Relaxed surfaces of CuMn3Ga2 (P-3m1)

Miller indices refer to the conventional cell with roughly a = 4.3 Å, c = 5.3 Å. A slab's termination, or an adsorbate's site, needn't be the most stable one. Unless it was free, the lattice is the bulk crystal's, which may come from another functional.

A (10-12) slab (5 Cu, 10 Ga and 15 Mn atoms, net moment 17.9 μB), relaxed in r2SCAN with the first 6 atoms held:
30
Lattice="4.2709 0 0 0 9.1022 0 0 0 23.0109" pbc="T T F"
Cu 2.135 0.074 11.479
Mn 0 1.611 11.506
Ga 2.135 3.088 11.45
Mn 0 4.624 11.477
Mn 0 7.662 11.483
Ga 2.135 6.201 11.561
Ga 2.135 0.011 6.899
Ga 2.135 3.051 6.938
Mn 0 7.654 7.051
Mn 0 1.562 7.173
Mn 0 4.5 7.166
Cu 2.135 6.118 7.344
Ga 0 6.1 9.23
Mn 2.135 1.57 9.288
Mn 2.135 4.518 9.274
Mn 2.135 7.676 9.338
Ga 0 0.116 9.383
Cu 0 3.045 9.375
Ga 0 0.068 13.582
Mn 2.135 1.558 13.604
Cu 0 6.164 13.619
Mn 2.135 4.718 13.699
Ga 0 3.188 13.76
Mn 2.135 7.689 13.762
Cu 2.135 3.063 15.605
Mn 0 7.718 15.755
Mn 0 1.571 15.852
Mn 0 4.735 15.899
Ga 2.135 0.145 16.131
Ga 2.135 6.173 16.083

A (11-20) slab (5 Cu, 10 Ga and 15 Mn atoms, net moment 19 μB), relaxed in r2SCAN with the first 6 atoms held:
30
Lattice="5.3035 0 0 0 7.3975 0 0 0 22.8219" pbc="T T F"
Mn 2.632 0 11.411
Cu 5.286 0 11.411
Mn 0.9 2.466 11.411
Ga 3.62 2.466 11.411
Ga 1.716 4.932 11.411
Mn 4.408 4.932 11.411
Ga 1.83 5.244 6.844
Ga 4.068 2.458 7.043
Mn 1.354 2.69 6.983
Mn 4.477 5.047 7.079
Cu 0.182 0.209 7.236
Mn 2.821 0.171 7.152
Cu 0.026 3.649 9.204
Mn 2.69 3.684 9.203
Mn 0.882 6.141 9.245
Mn 4.409 1.208 9.341
Ga 1.697 1.257 9.254
Ga 3.578 6.144 9.272
Mn 4.409 1.208 13.481
Ga 1.697 1.257 13.568
Cu 0.026 3.649 13.618
Mn 2.69 3.684 13.619
Mn 0.882 6.141 13.577
Ga 3.578 6.144 13.55
Cu 0.182 0.209 15.586
Mn 2.821 0.171 15.669
Mn 4.477 5.047 15.743
Ga 4.068 2.458 15.779
Mn 1.354 2.69 15.839
Ga 1.83 5.244 15.978

A (0001) slab (2 Cu, 4 Ga and 6 Mn atoms, net moment 6.8 μB), relaxed in r2SCAN with the first 6 atoms held:
12
Lattice="4.2709 0 0 -2.1355 3.6987 0 0 0 23.9698" pbc="T T F"
Ga 2.135 1.233 9.86
Mn 0 2.466 10.648
Cu 0 0 11.526
Mn 2.135 1.233 12.443
Ga 0 2.466 13.259
Mn 0 0 14.176
Mn 2.135 1.233 7.205
Ga 0 2.466 7.849
Mn 0 0 8.777
Mn 0 2.466 15.864
Ga 2.135 1.233 16.491
Cu 0 0 16.597

A (10-11) slab (4 Cu, 8 Ga and 12 Mn atoms, net moment 14.5 μB), relaxed in r2SCAN with the first 9 atoms held:
24
Lattice="4.2709 0 0 2.1355 6.4659 0 0 0 25.9065" pbc="T T F"
Ga 4.271 5.908 10.734
Mn 2.135 4.393 11.181
Ga 4.271 2.936 11.668
Mn 2.135 1.562 12.212
Cu 4.271 0.104 12.699
Mn 4.271 5.144 13.208
Ga 2.135 3.793 13.768
Mn 4.271 2.278 14.215
Ga 2.135 0.821 14.701
Ga 4.271 1.262 7.439
Mn 2.135 2.697 7.361
Mn 2.135 0.036 8.209
Ga 2.135 5.077 8.434
Mn 4.271 3.604 8.986
Cu 2.135 2.221 9.813
Mn 4.271 0.796 10.145
Mn 2.135 5.946 15.369
Cu 4.271 4.439 15.652
Mn 2.135 3.02 16.201
Mn 2.135 0.097 17.219
Ga 4.271 1.572 17.384
Ga 2.135 5.29 18.044
Mn 4.271 3.982 18.228
Cu 2.135 2.492 18.521

A (10-13) slab (14 Cu, 28 Ga and 42 Mn atoms, net moment 51.1 μB), relaxed in r2SCAN with the first 34 atoms held:
84
Lattice="8.5419 0 0 2.1355 12.2985 0 0 0 25.4451" pbc="T T F"
Mn 4.271 7.125 10.626
Mn 8.542 7.125 10.626
Ga 2.135 8.589 10.83
Ga 6.406 8.589 10.83
Mn 4.271 10.097 11.126
Mn 8.542 10.097 11.126
Ga 2.135 11.635 11.485
Ga 6.406 11.635 11.485
Mn 2.135 0.788 11.664
Mn 6.406 0.788 11.664
Cu 4.271 2.28 11.925
Cu 8.542 2.28 11.925
Mn 2.135 3.788 12.221
Mn 6.406 3.788 12.221
Ga 4.271 5.252 12.425
Ga 8.542 5.252 12.425
Mn 2.135 6.759 12.721
Mn 6.406 6.759 12.721
Ga 4.271 8.297 13.08
Ga 8.542 8.297 13.08
Mn 2.135 9.75 13.259
Mn 6.406 9.75 13.259
Cu 4.271 11.241 13.52
Cu 8.542 11.241 13.52
Mn 4.271 0.45 13.816
Mn 8.542 0.45 13.816
Ga 2.135 1.915 14.02
Ga 6.406 1.915 14.02
Mn 4.271 3.422 14.316
Mn 8.542 3.422 14.316
Ga 2.135 4.96 14.675
Ga 6.406 4.96 14.675
Mn 4.271 6.413 14.854
Mn 8.542 6.413 14.854
Mn 2.216 1.709 7.427
Mn 6.347 1.714 7.425
Cu 8.551 0.278 7.459
Ga 8.554 3.049 7.47
Ga 4.281 3.22 7.482
Mn 2.102 4.565 8.019
Mn 6.463 4.566 8.016
Ga 4.28 6.032 8.017
Ga 8.558 6.127 8.045
Mn 2.172 7.431 8.497
Mn 6.396 7.425 8.487
Ga 4.25 11.791 8.844
Cu 4.3 8.946 8.869
Cu 8.539 8.903 8.859
Mn 2.138 10.334 8.882
Mn 6.429 10.411 8.939
Ga 8.587 11.815 8.877
Mn 4.272 1.017 9.388
Mn 8.558 1.164 9.665
Ga 2.185 2.685 9.909
Ga 6.37 2.681 9.909
Mn 8.546 4.162 10.04
Mn 4.277 4.199 10.068
Cu 2.13 5.621 10.411
Cu 6.416 5.622 10.41
Cu 2.138 7.869 15.063
Cu 6.402 7.864 15.06
Mn 8.537 9.346 15.445
Mn 4.272 9.361 15.498
Ga 2.1 10.846 15.575
Ga 6.438 10.858 15.576
Mn 2.125 0.029 15.766
Mn 6.414 0.14 16.001
Mn 2.155 3.118 16.482
Mn 6.389 3.083 16.487
Ga 4.258 1.658 16.614
Ga 8.555 1.698 16.648
Cu 8.536 4.496 16.56
Cu 4.28 4.583 16.592
Mn 2.092 6.053 17.071
Mn 6.454 6.057 17.07
Ga 8.545 7.487 17.442
Mn 2.225 8.96 17.421
Mn 6.323 8.961 17.415
Ga 4.273 7.333 17.457
Cu 2.138 0.877 17.968
Ga 8.546 10.202 18.076
Ga 4.273 10.5 18.072
Mn 6.504 11.777 18.062
Mn 10.585 11.782 18.053
